Relaxed structures from a DFT study of one N2 molecule in amorphous Si3N4

They can include metastable forms, forms that only their symmetry keeps from distorting, and reference structures, such as a clean host or a free molecule. Many lattices were held, and may come from another functional. Learned potentials proposed many of the starting structures, and made any amorphous part.

A cell of the film with one added N2 (66 N and 48 Si atoms), relaxed in r2SCAN+rVV10:
114
Lattice="10.5257 -0.2302 0.1105 -0.2302 10.8892 -0.1151 0.1105 -0.1151 10.6351" pbc="T T T"
Si 10.017 1.1 0.246
N 3.932 6.189 0.256
Si 3.108 4.677 0.422
N 1.979 7.737 0.435
N 8.15 8.804 0.474
Si 2.757 0.748 0.555
Si 0.911 6.377 0.562
Si 5.401 6.757 0.811
N 1.098 1.266 0.969
N 6.418 5.407 0.997
Si 9.394 7.78 1.038
N 4.037 1.651 1.343
N 3.013 10.21 1.378
N 6.137 10.627 1.544
N 8.552 3.993 1.628
N 0.154 9.039 1.636
Si 6.927 9.083 1.637
N 9.123 1.128 1.725
Si 2.07 8.786 1.762
N 2.655 4.136 2.032
N 5.698 7.962 1.971
Si 4.692 0.224 2.072
Si 7.612 5.354 2.219
N 0.593 5.968 2.219
N 8.656 6.767 2.298
Si 7.741 0.434 2.464
Si 8.872 2.638 2.561
Si 3.588 2.795 2.56
Si 0.904 1.51 2.77
Si 1.383 4.713 3.06
N 2.957 8.097 3.121
N 7.985 9.69 3.123
Si 9.961 9.405 3.165
N 7.441 1.89 3.27
N -0.029 3.086 3.271
Si 4.727 7.885 3.341
Si 9.965 6.506 3.416
N 2.415 1.848 3.473
N 4.929 3.42 3.454
N 0.355 0.182 3.734
N 4.86 0.734 3.718
N 4.444 6.263 3.831
N 7.023 5.15 3.859
Si 5.907 2.089 3.984
N 10.307 8.033 4.094
Si 5.332 4.9 4.29
Si 2.897 6.844 4.413
N 1.786 5.558 4.564
N 5.455 8.874 4.565
Si 3.398 1.035 4.666
N 9.672 5.492 4.797
Si 7.158 9.318 4.809
Si 9.925 2.846 5.189
Si 8.092 4.951 5.239
N 2.876 10.385 5.236
N 9.347 1.276 5.51
Si 10.558 0.218 5.581
N 6.144 2.134 5.627
N 8.384 3.354 5.614
N 8.214 8.2 5.688
Si 4.174 9.293 5.728
N 3.447 2.341 5.831
Si 10.016 8.121 5.756
N 7.303 -0.215 5.864
N 0.711 3.724 5.895
Si 0.473 5.531 5.926
N 3.272 7.752 5.862
N 5.121 4.624 6.046
Si 7.756 1.646 6.084
N 0.001 9.864 6.137
N 0.63 7.281 6.362
Si 1.633 10.377 6.443
N 1.279 1.111 6.485
Si 1.906 2.704 6.548
Si 4.92 2.909 6.461
N 7.611 5.696 6.666
Si 7.648 7.355 7.046
Si 2.131 7.681 7.145
Si 5.969 5.55 7.213
N 4.759 10.155 7.207
Si 6.471 10.626 7.343
N 5.923 7.302 7.389
N 2.207 9.364 7.683
N 7.543 1.24 7.78
N 0.12 5.361 7.875
N 4.931 2.42 8.087
N 2.235 3.36 8.125
N 2.533 6.541 8.418
N 8.717 7.611 8.422
Si 3.566 10.039 8.502
Si 1.609 4.96 8.633
N 6.86 9.53 8.644
N 5.943 4.836 8.768
Si 5.729 8.22 8.821
Si 3.444 2.386 8.945
Si 9.589 6.136 8.969
Si 8.265 1.48 9.267
Si 5.669 3.27 9.381
N 4.161 8.659 9.412
Si 8.39 9.199 9.414
N 3.243 0.658 9.453
N 0.02 9.349 9.473
N 8.471 5.03 9.673
N 9.136 0.004 9.767
N 1.044 9.652 9.796
Si 6.928 5.626 9.912
Si 3.224 7.251 9.868
N 9.648 2.392 9.971
N 6.321 7.206 10.045
N 7.127 2.614 10.082
N 4.083 3.387 10.201
N 1.661 4.905 10.363
Si 8.544 3.57 10.549
N 10.232 6.705 10.481

A cell of the film with one added N2 (66 N and 48 Si atoms), relaxed in r2SCAN+rVV10:
114
Lattice="10.5257 -0.2302 0.1105 -0.2302 10.8892 -0.1151 0.1105 -0.1151 10.6351" pbc="T T T"
N 3.92 6.168 0.256
Si 10.037 1.031 0.363
Si 3.111 4.656 0.427
N 1.993 7.767 0.451
N 8.113 8.756 0.478
Si 2.799 0.76 0.582
Si 0.932 6.398 0.568
Si 5.394 6.717 0.802
N 1.147 1.238 0.989
N 6.408 5.371 0.982
Si 9.434 7.839 1.017
N 4.094 1.655 1.372
N 3.052 10.219 1.386
N 6.127 10.578 1.517
N 0.152 9.162 1.57
N 8.52 4.003 1.68
Si 6.91 9.046 1.654
N 9.162 1.157 1.849
Si 2.072 8.83 1.755
N 2.694 4.125 2.039
N 5.68 7.918 1.971
Si 4.724 0.22 2.111
Si 7.617 5.415 2.184
N 0.624 5.978 2.221
N 8.706 6.811 2.273
Si 7.733 0.435 2.414
Si 3.622 2.791 2.59
Si 0.946 1.539 2.756
Si 8.756 2.783 2.834
Si 1.389 4.68 3.048
N 2.925 8.141 3.143
Si 9.959 9.499 3.132
N 7.96 9.674 3.131
N 7.293 1.831 3.166
N 0.175 3.101 3.188
Si 4.683 7.866 3.325
Si 10.03 6.601 3.384
N 2.463 1.81 3.48
N 4.935 3.416 3.53
N 0.295 0.278 3.767
N 4.863 0.702 3.794
N 6.922 5.414 3.792
N 4.358 6.266 3.842
Si 5.903 2.067 4.029
N 10.383 8.145 4.034
Si 5.3 4.943 4.29
Si 2.848 6.885 4.438
N 8.625 3.6 4.464
N 1.76 5.585 4.562
N 5.416 8.85 4.554
Si 3.38 1.003 4.693
Si 7.13 9.218 4.773
N 9.683 5.843 4.891
Si 10.022 2.889 5.002
Si 8.129 5.113 4.993
N 2.809 10.38 5.299
Si 10.468 0.285 5.597
N 9.254 1.43 5.556
N 6.323 2.213 5.667
Si 10.019 8.111 5.69
N 8.209 8.152 5.652
Si 4.124 9.282 5.722
N 7.013 10.518 5.81
N 3.471 2.309 5.86
N 0.684 3.783 5.868
Si 0.488 5.627 5.914
N 3.255 7.765 5.908
N 5.114 4.606 6.042
N -0.103 9.904 6.123
Si 7.665 1.266 6.177
N 0.659 7.354 6.376
N 1.213 1.159 6.478
Si 1.897 2.734 6.534
Si 4.963 2.896 6.47
Si 1.53 10.395 6.492
N 7.648 5.597 6.562
Si 7.704 7.275 7.013
Si 6.019 5.479 7.192
Si 2.113 7.725 7.202
N 4.698 10.093 7.223
N 5.986 7.222 7.376
Si 6.387 10.46 7.432
N 8.297 3.41 7.524
N 9.372 3.134 7.686
N 2.07 9.396 7.79
N 7.508 1.006 7.881
N 0.158 5.43 7.883
N 4.943 2.383 8.088
N 2.237 3.377 8.111
N 2.547 6.545 8.431
N 8.747 7.594 8.426
Si 3.499 10.009 8.536
Si 1.634 4.984 8.638
N 6.808 9.431 8.71
N 6.003 4.778 8.754
Si 5.704 8.115 8.817
Si 3.439 2.375 8.932
Si 9.623 6.145 9.018
Si 8.273 1.353 9.359
Si 5.684 3.224 9.391
N 4.151 8.617 9.392
Si 8.331 9.137 9.442
N 3.236 0.644 9.476
N 8.525 5.009 9.749
N 9.224 -0.122 9.822
Si 6.957 5.576 9.921
Si 3.212 7.242 9.889
N 6.316 7.141 10.037
N 9.624 2.289 10.08
N 7.138 2.554 10.092
N 4.083 3.37 10.187
N 1.663 4.909 10.37
N 10.284 6.774 10.469
Si 8.55 3.511 10.635
